Relaxed structures from a DFT study of Al on C's site next to a vacancy of C in C (Fd-3m)

They can include metastable forms, forms that only their symmetry keeps from distorting, and reference structures, such as a clean host or a free molecule. Many lattices were held, and may come from another functional. Learned potentials proposed many of the starting structures, and made any amorphous part.

A supercell with the defect (1 Al and 214 C atoms, charge -3), relaxed in r2SCAN:
215
Lattice="0 0 10.6793 0 -10.6793 0 10.6793 0 0" pbc="T T T"
C 2.202 -4.872 0.337
C 0.429 -10.25 0.442
C 2.187 -8.476 0.429
C 9.337 -8.456 0.446
C 0.446 -6.678 0.441
C 5.807 -4.857 0.428
C 9.347 -4.896 0.442
C 0.449 -3.119 0.439
C 4.009 -3.116 0.441
C 7.58 -3.099 0.441
C 2.226 -1.338 0.442
C 5.786 -1.327 0.446
C 9.344 -1.335 0.443
C 3.998 -10.226 0.451
C 7.56 -10.23 0.452
C 5.755 -8.425 0.482
C 7.557 -6.668 0.451
Al 3.56 -6.23 0.89
C 10.219 -9.361 1.338
C 3.111 -9.343 1.339
C 6.67 -9.34 1.341
C 8.451 -7.564 1.338
C 6.673 -5.781 1.338
C 10.242 -5.791 1.328
C 1.365 -4.034 1.297
C 8.462 -4.003 1.333
C 3.121 -2.233 1.328
C 6.691 -2.209 1.338
C 10.239 -2.229 1.327
C 1.333 -0.453 1.333
C 4.894 -0.442 1.338
C 8.455 -0.445 1.336
C 1.313 -7.602 1.351
C 4.917 -7.587 1.442
C 4.932 -3.983 1.351
C 2.225 -10.24 2.225
C 5.785 -10.237 2.234
C 9.34 -10.244 2.225
C 0.423 -8.48 2.221
C 7.567 -8.455 2.234
C 2.202 -6.782 2.247
C 9.347 -6.678 2.224
C 0.473 -4.915 2.205
C 4.112 -4.872 2.247
C 7.57 -4.895 2.225
C 2.245 -3.143 2.205
C 5.81 -3.093 2.221
C 9.356 -3.121 2.22
C 0.451 -1.347 2.22
C 4.008 -1.338 2.224
C 7.574 -1.33 2.225
C 4.021 -8.477 2.262
C 5.807 -6.691 2.262
C 1.331 -9.357 3.118
C 4.891 -9.367 3.14
C 8.455 -9.348 3.118
C 3.099 -7.602 3.137
C 6.697 -7.561 3.14
C 10.232 -7.574 3.115
C 1.365 -5.822 3.085
C 4.932 -5.769 3.136
C 8.462 -5.786 3.116
C 3.153 -4.035 3.085
C 6.687 -4.001 3.118
C 10.253 -4.018 3.102
C 1.348 -2.244 3.102
C 4.904 -2.222 3.115
C 8.464 -2.228 3.113
C 3.116 -0.452 3.116
C 10.237 -0.454 3.113
C 6.679 -0.446 3.119
C 4.008 -10.25 4.021
C 0.445 -10.244 4.004
C 7.565 -10.235 4.009
C 2.229 -8.48 4.027
C 5.789 -8.458 4.017
C 9.344 -8.458 4.008
C 0.449 -6.681 4
C 4.009 -6.678 4.003
C 7.58 -6.678 4.021
C 2.245 -4.915 3.977
C 5.81 -4.899 4.027
C 9.356 -4.899 3.998
C 0.457 -3.126 3.993
C 4.011 -3.119 4
C 7.575 -3.115 4.004
C 2.229 -1.346 3.998
C 5.789 -1.334 4.008
C 9.35 -1.34 4.003
C 3.112 -9.361 4.91
C 6.674 -9.344 4.904
C 10.234 -9.349 4.895
C 1.334 -7.574 4.897
C 4.895 -7.565 4.9
C 8.459 -7.565 4.904
C 3.121 -5.791 4.886
C 6.691 -5.782 4.91
C 10.239 -5.792 4.89
C 1.348 -4.018 4.876
C 4.904 -4.004 4.897
C 8.464 -4.006 4.892
C 3.123 -2.229 4.89
C 6.679 -2.224 4.895
C 10.241 -2.231 4.888
C 1.336 -0.454 4.892
C 4.895 -0.45 4.904
C 8.456 -0.447 4.896
C 2.224 -10.244 5.789
C 5.783 -10.232 5.794
C 9.343 -10.236 5.786
C 0.441 -8.459 5.785
C 4.003 -8.456 5.792
C 7.562 -8.453 5.793
C 2.226 -6.678 5.781
C 5.786 -6.673 5.792
C 9.344 -6.676 5.784
C 0.451 -4.899 5.773
C 4.008 -4.896 5.781
C 7.574 -4.894 5.789
C 2.229 -3.121 5.773
C 5.789 -3.111 5.785
C 9.35 -3.117 5.779
C 0.447 -1.34 5.779
C 4.006 -1.335 5.784
C 7.566 -1.333 5.786
C 1.331 -9.348 6.674
C 4.89 -9.338 6.686
C 8.449 -9.343 6.679
C 3.112 -7.564 6.677
C 6.669 -7.56 6.686
C 10.225 -7.565 6.67
C 1.333 -5.786 6.667
C 4.894 -5.782 6.677
C 8.455 -5.783 6.674
C 3.116 -4.003 6.667
C 6.679 -4.001 6.674
C 10.237 -4.006 6.665
C 1.336 -2.228 6.665
C 4.895 -2.215 6.67
C 8.456 -2.224 6.673
C 3.113 -0.445 6.674
C 6.673 -0.44 6.679
C 10.233 -0.447 6.673
C 0.429 -6.678 7.549
C 4.008 -3.099 7.548
C 0.44 -10.235 7.564
C 3.997 -10.23 7.569
C 7.558 -10.228 7.571
C 2.216 -8.455 7.562
C 9.335 -8.453 7.567
C 5.772 -8.442 7.583
C 3.998 -6.668 7.572
C 7.56 -6.667 7.569
C 2.225 -4.895 7.559
C 5.785 -4.885 7.562
C 9.34 -4.894 7.555
C 0.445 -3.115 7.554
C 7.565 -3.11 7.564
C 2.224 -1.33 7.555
C 5.783 -1.326 7.567
C 9.343 -1.333 7.563
C 1.31 -7.56 8.432
C 10.219 -5.781 8.438
C 1.331 -4.001 8.441
C 4.891 -3.979 8.432
C 3.112 -2.209 8.438
C 10.234 -2.224 8.449
C 3.109 -9.34 8.458
C 6.663 -9.333 8.466
C 10.224 -9.344 8.454
C 8.443 -7.56 8.46
C 4.875 -7.545 8.482
C 3.111 -5.781 8.455
C 6.67 -5.779 8.458
C 8.455 -4.001 8.45
C 6.674 -2.215 8.454
C 1.331 -0.445 8.45
C 4.89 -0.434 8.46
C 8.449 -0.44 8.456
C 2.216 -10.237 9.344
C 9.335 -10.232 9.346
C 0.432 -8.458 9.34
C 2.187 -6.691 9.322
C 9.337 -6.673 9.343
C 0.423 -4.899 9.319
C 4.021 -4.857 9.322
C 7.567 -4.885 9.344
C 2.229 -3.092 9.319
C 5.789 -3.102 9.34
C 9.344 -3.111 9.34
C 0.441 -1.334 9.34
C 4.003 -1.327 9.343
C 7.562 -1.326 9.346
C 5.772 -10.216 9.357
C 3.967 -8.425 9.374
C 7.546 -8.442 9.357
C 5.755 -6.637 9.374
C 1.31 -9.367 10.238
C 8.443 -9.338 10.239
C 3.007 -7.587 10.212
C 10.229 -7.565 10.234
C 1.313 -5.768 10.197
C 8.451 -5.782 10.235
C 4.917 -5.677 10.212
C 3.099 -3.983 10.196
C 6.697 -3.979 10.238
C 10.232 -4.004 10.225
C 1.334 -2.223 10.225
C 4.895 -2.22 10.234
C 8.459 -2.216 10.233
C 3.112 -0.442 10.235
C 6.669 -0.433 10.238
C 10.225 -0.45 10.233
C 4.875 -9.316 10.254
C 6.646 -7.545 10.254
